Relaxed surfaces of YNi4In6 (I-42m)

Miller indices refer to the conventional cell with roughly a = 6.7 Å, c = 9.6 Å. A slab's termination, or an adsorbate's site, needn't be the most stable one. Unless it was free, the lattice is the bulk crystal's, which may come from another functional.

A (110) slab (18 In, 12 Ni and 3 Y atoms), relaxed in r2SCAN with the first 11 atoms held:
33
Lattice="6.678 0 0 -0.0927 6.6773 0 0 0 27.8172" pbc="T T F"
Y 0 0 12.339
Ni 2.668 1.777 12.339
In 0.683 3.549 12.339
Ni 4.845 3.985 12.339
In 3.047 5.945 12.339
Ni 2.829 3.796 13.889
In 4.72 1.931 14.022
In 1.646 1.669 14.684
In 4.939 5.008 14.684
In 1.335 5.269 15.345
Ni 6.214 0.457 15.478
In 4.102 0.102 7.484
In 6.54 2.574 7.484
Ni 1.68 0.788 7.686
Ni 5.821 4.987 7.686
Y 3.35 3.282 7.866
Ni 6.217 0.455 9.054
In 1.324 5.28 9.177
In 1.567 1.663 10.043
In 4.944 5.088 10.043
In 4.734 1.917 10.619
Ni 2.837 3.788 10.715
In 4.024 0.225 16.952
Ni 1.524 0.664 17.035
In 6.417 2.651 16.952
Ni 5.943 5.144 17.035
Y 3.253 3.378 17.102
Ni 6.189 0.482 18.495
In 1.287 5.316 18.761
In 1.437 1.762 19.471
In 4.843 5.216 19.471
Ni 2.96 3.666 19.767
In 4.725 1.926 19.891

A (112) slab (24 In, 16 Ni and 4 Y atoms), relaxed in r2SCAN with the first 19 atoms held:
44
Lattice="6.678 0 0 0 9.3783 0 0 0 27.9223" pbc="T T F"
Ni 3.849 1.55 11.446
Ni 3.849 7.828 11.446
Ni 1.833 0 11.635
In 1.739 2.345 12.658
In 1.739 7.034 12.658
Ni 0.717 4.689 12.766
In 5.343 3.006 12.919
In 5.343 6.372 12.919
In 3.631 0 13.595
Y 0.093 0 14.327
In 2.702 4.689 14.537
Ni 0.557 3.139 14.785
Ni 0.557 6.239 14.785
Ni 5.218 4.689 14.974
In 5.124 2.345 15.997
In 5.124 7.034 15.997
Ni 4.103 0 16.105
In 2.05 1.683 16.258
In 2.05 7.695 16.258
In 2.552 4.689 7.782
Y 6.483 0 7.968
Ni 0.408 3.335 8.29
Ni 0.408 6.043 8.29
Ni 5.039 4.689 8.47
In 4.825 2.332 9.037
In 4.825 7.047 9.037
Ni 4.06 0 9.513
In 1.944 1.663 9.52
In 1.944 7.716 9.52
In 0.13 4.689 10.398
Y 3.394 4.689 10.96
In 5.999 0 11.228
In 0.35 4.689 16.868
Y 3.436 4.689 17.7
In 6.124 0 17.959
Ni 3.93 1.664 18.143
Ni 3.93 7.714 18.143
Ni 1.97 0 18.222
Ni 0.795 4.689 19.329
In 1.75 2.352 19.356
In 1.75 7.026 19.356
In 5.548 3.056 19.514
In 5.548 6.322 19.514
In 3.809 0 20.089

A (101) slab (12 In, 8 Ni and 2 Y atoms), relaxed in r2SCAN with the first 9 atoms held:
22
Lattice="6.6315 0 0 -3.3157 5.7967 0 0 0 25.3276" pbc="T T F"
In 5.441 1.575 10.795
In 3.316 3.9 10.966
In 2.126 0.429 11.137
Ni 1.096 2.739 11.493
Ni -1.096 3.807 12.238
In 1.19 4.864 13.089
In 0 2.003 13.686
Y 3.316 2.003 13.686
In -2.126 4.939 14.283
In 4.437 2.649 7.77
In 3.187 0.075 8.115
Y 3.19 5.628 8.418
In 1.205 2.825 8.77
Ni -1.1 4.039 9.62
Ni 1.109 5.051 10.335
Ni 5.444 0.249 15.116
Ni 1.037 1.259 15.905
In 2.106 3.481 16.494
In 3.251 0.167 16.664
Ni -2.324 4.756 16.745
In -1.034 2.626 16.775
Ni 5.724 0.151 17.36

A (100) slab (48 In, 32 Ni and 8 Y atoms), relaxed in r2SCAN:
88
Lattice="6.6315 0 0 0 19.0189 0 0 0 28.5629" pbc="T T F"
In 3.316 0.106 7.426
In 3.247 4.831 7.822
Y 0.01 18.981 8.021
In 5.487 2.792 8.814
Ni 1.052 4.245 8.829
In 1.305 16.159 8.804
Ni 5.459 5.362 8.895
In 0.996 6.908 8.916
Ni 1.078 13.597 8.932
Ni 5.556 14.838 8.94
In 5.529 12.136 8.98
In 4.426 7.628 9.434
In 2.091 11.318 9.416
In 2.17 2.087 9.683
In 4.396 17 9.655
Ni 2.124 18.452 9.733
Ni 4.453 0.614 9.783
Ni 2.288 8.79 10.035
Ni 4.27 10.211 10.022
Y 3.32 14.107 10.638
In 6.599 9.489 10.788
In 0.033 4.754 11.051
Y 3.38 4.838 11.099
In 0.007 14.287 11.073
In 6.629 19.004 11.121
Ni 2.267 0.651 11.975
Ni 4.402 8.83 12.038
Ni 4.391 18.374 12.029
In 4.511 2.008 12.129
Ni 2.183 10.157 12.066
In 2.185 16.962 12.061
In 2.099 7.507 12.238
In 4.469 11.521 12.219
In 1.212 2.713 13.057
In 5.421 6.768 13.088
In 1.238 12.272 13.067
In 5.432 16.303 13.063
Ni 5.528 4.096 13.22
Ni 5.584 13.559 13.246
Ni 1.066 14.963 13.229
Ni 1.093 5.408 13.253
Y 0.018 9.527 14.15
In 3.322 14.268 14.15
In 3.342 9.503 14.302
In 3.289 19.013 14.261
Y 6.614 0.018 14.413
In 3.309 4.758 14.413
Ni 1.048 4.05 15.317
Ni 5.565 5.454 15.334
Ni 1.104 13.605 15.343
Ni 5.539 14.917 15.309
In 5.393 2.762 15.496
In 1.2 6.793 15.5
In 5.42 12.222 15.506
In 1.211 16.277 15.474
In 2.163 2.012 16.344
In 4.532 17.016 16.325
In 2.12 11.517 16.434
Ni 4.448 0.647 16.497
In 4.446 7.452 16.502
Ni 2.24 8.864 16.534
Ni 2.229 18.339 16.525
Ni 4.364 10.16 16.588
In 0.002 9.494 17.442
In 6.625 4.777 17.49
Y 3.251 14.347 17.464
In 6.598 14.263 17.512
In 0.033 18.998 17.775
Y 3.312 4.598 17.925
Ni 2.361 0.702 18.541
Ni 4.344 18.299 18.528
Ni 4.508 8.943 18.83
Ni 2.178 10.123 18.78
In 2.236 7.491 18.907
In 4.462 11.597 18.88
In 4.54 1.809 19.147
In 2.206 17.137 19.128
In 1.103 2.627 19.583
Ni 5.553 4.088 19.63
Ni 1.076 5.328 19.623
In 5.635 16.417 19.647
In 1.144 12.301 19.749
Ni 5.579 13.755 19.734
Ni 1.173 14.872 19.668
In 5.326 6.649 19.758
Y 6.622 9.472 20.542
In 3.384 14.34 20.741
In 3.316 9.616 21.137

A (211) slab (24 In, 16 Ni and 4 Y atoms), relaxed in r2SCAN with the first 19 atoms held:
44
Lattice="6.678 0 0 -3.1999 11.0593 0 0 0 25.9628" pbc="T T F"
Ni -0.371 6.964 11.029
Ni 2.922 3.267 11.052
Y 0 0 11.235
In 1.739 5.53 11.235
In 3.139 0.663 11.545
In 4.813 5.012 11.723
In 1.52 8.597 11.94
Ni 4.938 2.438 12.376
In 0.776 2.834 12.561
In -1.554 8.553 12.65
Ni 2.761 4.438 13.312
Ni 2.922 1.952 13.861
Ni 3.014 9.314 13.884
In 5.032 0.518 14.066
Y 0.093 6.047 14.066
In 3.232 6.711 14.377
In 1.428 0.001 14.555
In 4.813 3.585 14.772
Ni -1.648 8.486 15.208
Ni -0.635 3.411 7.927
In -1.496 10.482 8.294
In 0.063 5.745 8.419
Ni 6.387 0.905 8.466
Ni -0.253 8.268 8.577
Y 3.532 5.003 8.683
In 1.718 9.859 8.729
In 1.466 2.568 9.108
Ni 1.758 7.336 9.504
In 4.171 7.867 9.75
In 4.87 2.334 9.785
Ni -0.561 9.51 10.524
In 0.85 8.894 15.209
In 1.657 3.537 15.393
Ni 2.714 10.534 16.274
Ni 2.968 8.038 16.643
Y 3.402 1.12 16.792
Ni -0.304 4.364 16.782
In -1.591 6.549 16.958
In -0.052 1.699 17.329
In 1.681 5.977 17.444
In -1.815 9.681 17.542
Ni 1.833 3.372 17.865
In 4.271 3.868 18.128
In 1.254 9.29 18.124

A (310) slab (60 In, 40 Ni and 10 Y atoms), relaxed in r2SCAN with the first 40 atoms held:
110
Lattice="11.513 0 0 -3.6584 17.3212 0 0 0 25.7853" pbc="T T F"
In 9.06 3.314 11.091
Ni 7.385 7.808 11.134
In 1.475 11.975 11.091
Ni -0.201 16.469 11.134
Ni 8.071 0.845 11.151
Ni 0.486 9.506 11.151
In 6.233 5.413 11.252
In -1.352 14.074 11.252
Y 0.054 5.196 11.844
Y 3.981 13.857 11.844
In 3.731 1.327 12.436
In 7.658 9.988 12.436
Ni 3.011 8.361 12.537
Ni 6.939 17.021 12.537
In 0.289 2.071 12.597
Ni 4.774 3.771 12.555
In 4.216 10.731 12.597
Ni 8.701 12.432 12.555
In 6.738 2.165 12.893
In 8.702 6.495 12.893
In -0.847 10.826 12.893
In 1.116 15.156 12.893
Ni 9.241 1.746 13.231
Ni 2.342 3.444 13.248
In 3.331 5.912 13.189
Ni 1.655 10.406 13.231
Ni 6.269 12.104 13.248
In 7.258 14.573 13.189
In 0.504 8.011 13.349
In 4.431 16.672 13.349
Y 5.837 7.795 13.941
Y -1.749 16.455 13.941
In 9.514 3.925 14.533
In 1.929 12.586 14.533
Ni 4.867 2.298 14.634
Ni 8.795 10.959 14.634
In 6.073 4.669 14.694
Ni -0.956 6.369 14.652
In -1.513 13.329 14.694
Ni 2.972 15.03 14.652
Y 7.825 17.204 8.046
In 7.691 4.696 8.316
In 8.084 14.034 8.319
In -0.133 13.451 8.358
Ni 3.072 3.18 8.521
In 4.126 5.595 8.503
In 3.224 0.659 8.65
In 8.563 1.615 8.583
In -0.727 5.783 8.601
Ni 8.623 7.119 8.597
Ni 6.969 11.732 8.554
In 3.112 14.399 8.605
In 7.126 9.206 8.717
In 0.965 10.346 8.689
Ni 0.881 15.778 8.671
Ni -1.558 15.658 8.954
In 0.475 2.841 9.074
Ni 1.613 5.134 9.136
Ni 6.289 6.739 9.086
In 4.42 11.338 9.101
Ni 5.493 13.739 9.059
Y 5.61 2.62 9.786
Y -2.035 11.232 9.819
In 1.842 7.457 10.197
In 5.701 16.049 10.235
Ni 10.497 1.121 10.34
Ni 8.892 5.752 10.493
In -1.556 8.178 10.539
Ni 2.853 9.875 10.479
Ni 1.297 14.393 10.505
In 2.359 16.851 10.507
In 4.844 8.233 10.628
In 2.881 3.89 10.883
In 6.8 12.618 10.874
In -2.671 16.866 10.899
In 10.607 0.455 14.913
In 0.976 4.781 14.885
In 3.021 9.045 14.902
In 4.961 13.395 15.155
Ni 8.02 6.133 15.272
In 9.186 8.546 15.26
Ni 7.506 12.992 15.301
Ni 0.42 14.804 15.299
In 1.528 17.211 15.265
In 2.409 1.877 15.542
Ni 3.479 4.296 15.457
In 6.374 10.624 15.588
Y 7.793 1.552 15.981
Y 0.273 10.261 15.987
Ni 4.815 8.89 16.647
Ni 0.773 0.236 16.736
In 3.806 6.542 16.732
Ni 2.897 13.488 16.703
In 7.567 15.142 16.67
Ni -0.668 4.825 16.828
Ni 9.34 6.737 17.112
In 0.351 7.188 17.138
In -2.428 11.892 17.096
In 4.177 15.76 17.074
In 5.141 3.145 17.195
In 6.863 7.528 17.165
Ni 1.621 15.495 17.187
In -0.832 16.231 17.204
Ni 6.169 17.315 17.237
Ni 2.362 8.725 17.258
In 3.494 11.103 17.28
In 8.219 4.45 17.414
In 10.803 2.362 17.468
In 0.452 13.194 17.484
Y 1.885 4.22 17.74

A (301) slab (60 In, 40 Ni and 10 Y atoms), relaxed in r2SCAN:
110
Lattice="6.6315 0 0 0 29.289 0 0 0 26.0654" pbc="T T F"
In 0.055 0.654 7.725
In 1.277 22.993 8.227
In 4.54 8.319 8.274
In 2.364 27.688 8.373
In 5.578 13.084 8.499
In 6.513 5.876 8.617
In 3.229 20.627 8.641
In 5.596 26.863 8.742
Ni 2.408 9.585 8.806
In 2.168 12.192 8.76
Ni 1.112 14.494 8.836
Ni 5.79 24.247 8.823
Ni 4.516 29.187 8.755
Ni 2.234 0.981 8.903
Y 6.608 20.049 9.013
Ni 1.139 25.572 9.001
Y 3.242 5.405 9.053
Ni 4.367 10.948 9.066
Ni 5.584 15.68 9.063
In 1.239 17.047 9.137
In 4.395 2.441 9.152
In 0.028 10.096 9.68
In 3.405 24.747 9.663
In 1.074 2.967 10.057
In 4.355 17.66 10.087
Y 3.356 14.646 10.548
Ni 5.443 4.31 10.58
In 2.006 7.834 10.613
Ni 2.124 19.012 10.559
In 5.382 22.478 10.611
Ni 1.145 23.817 10.747
Ni 4.434 9.18 10.781
Ni 1.093 5.471 10.918
Ni 4.415 20.132 10.918
Y 6.588 29.254 10.898
In 3.287 0.041 10.985
Ni 2.187 10.461 11.042
In 0.046 14.734 11.082
Ni 5.536 25.107 11.054
In 5.369 6.869 11.291
In 2.061 21.524 11.346
In 4.466 11.749 11.516
In 1.212 26.368 11.463
In 6.596 19.141 11.973
In 3.267 4.517 12.073
In 1.173 12.256 12.544
In 4.5 26.893 12.54
In 5.362 2.389 12.578
Ni 0.988 3.668 12.644
In 2.14 17.001 12.559
Ni 4.357 18.375 12.774
In 3.265 9.262 13.033
Y 6.576 9.262 13.033
Ni 5.528 13.525 12.997
In 0.027 23.907 13.033
Y 3.345 23.907 13.033
Ni 2.188 28.2 12.965
Ni 5.528 5 13.068
Ni 2.188 19.614 13.1
Ni 4.357 0.15 13.291
Ni 0.988 14.857 13.421
In 2.14 1.524 13.507
In 1.173 6.269 13.521
In 5.362 16.136 13.487
In 4.5 20.921 13.525
In 3.267 14.008 13.993
In 6.596 28.673 14.093
In 4.466 6.776 14.549
In 1.212 21.446 14.603
In 2.061 26.29 14.72
In 5.369 11.656 14.775
In 0.046 3.791 14.983
Ni 2.187 8.064 15.024
Ni 5.536 22.706 15.011
Ni 1.093 13.054 15.148
In 3.287 18.484 15.081
Ni 4.415 27.682 15.148
Y 6.588 18.56 15.167
Ni 4.434 9.345 15.284
Ni 1.145 23.997 15.318
Y 3.356 3.879 15.517
In 2.006 10.691 15.452
Ni 5.443 14.215 15.486
In 5.382 25.336 15.455
Ni 2.124 28.802 15.506
In 4.355 0.865 15.979
In 1.074 15.558 16.009
In 0.028 8.429 16.385
In 3.405 23.067 16.403
In 1.239 1.478 16.928
In 4.395 16.084 16.913
Ni 5.584 2.845 17.002
Ni 4.367 7.577 16.999
Y 3.242 13.12 17.012
Ni 1.139 22.241 17.065
Y 6.608 27.765 17.052
Ni 1.112 4.031 17.229
Ni 2.234 17.544 17.162
Ni 5.79 23.567 17.243
In 2.168 6.333 17.306
Ni 2.408 8.94 17.259
Ni 4.516 18.627 17.31
In 5.596 20.951 17.324
In 6.513 12.649 17.448
In 3.229 27.187 17.424
In 5.578 5.441 17.566
In 2.364 20.126 17.693
In 4.54 10.206 17.791
In 1.277 24.821 17.839
In 0.055 17.871 18.341

A (213) slab (30 In, 20 Ni and 5 Y atoms), relaxed in r2SCAN with the first 17 atoms held:
55
Lattice="6.678 0 0 3.2926 14.4582 0 0 0 25.1467" pbc="T T F"
In 5.032 1.896 10.898
Y 6.678 9.125 10.898
In 1.958 1.192 11
In 5.032 6.458 11.981
Ni 7.142 12.073 12.068
In 9.287 13.639 12.185
In 6.924 3.961 12.351
In 1.958 7.042 12.388
Ni 4.01 8.714 12.628
Ni 5.126 13.538 12.61
Ni 3.849 0.632 12.784
Y 3.385 3.791 13.064
In 5.032 11.021 13.064
In 8.636 10.316 13.165
In 1.739 1.125 14.147
Ni 3.849 6.74 14.234
In 5.995 8.305 14.351
In 1.644 2.921 7.455
In 5.885 9.88 7.766
In 5.046 3.208 8.047
Ni 3.712 8.582 8.004
In 3.221 0.552 8.146
In 1.614 7.079 8.335
Ni 7.038 4.841 8.476
Ni 8.285 9.629 8.507
In 5.076 6.512 8.612
Ni 3.709 11.023 8.568
Y 6.561 0.138 8.829
In 8.202 11.875 9.58
Ni 7.127 2.845 9.858
In 2.573 4.521 10.025
In 5.178 12.415 10.162
Ni 5.158 4.44 10.404
In 3.388 9.271 10.361
Ni 7.316 14.059 10.434
Ni 7.126 6.047 10.571
In 5.367 1.609 14.503
In 6.95 13.065 14.468
Ni 7.361 3.33 14.808
Ni 8.492 8.157 14.942
Ni 3.803 9.762 14.946
In 1.816 5.578 15.182
Y 3.423 12.847 15.255
In 5.045 5.08 15.711
Ni 0.549 1.343 16.418
In 8.464 10.295 16.467
Ni 5.279 2.783 16.719
In 5.483 10.707 16.66
In 2.693 2.868 16.813
In 3.779 7.804 16.81
Ni 7.135 4.294 16.915
Ni 7.316 12.503 16.873
Y 6.982 7.348 17.163
In 5.15 0.274 17.423
In 5.483 14.153 17.378
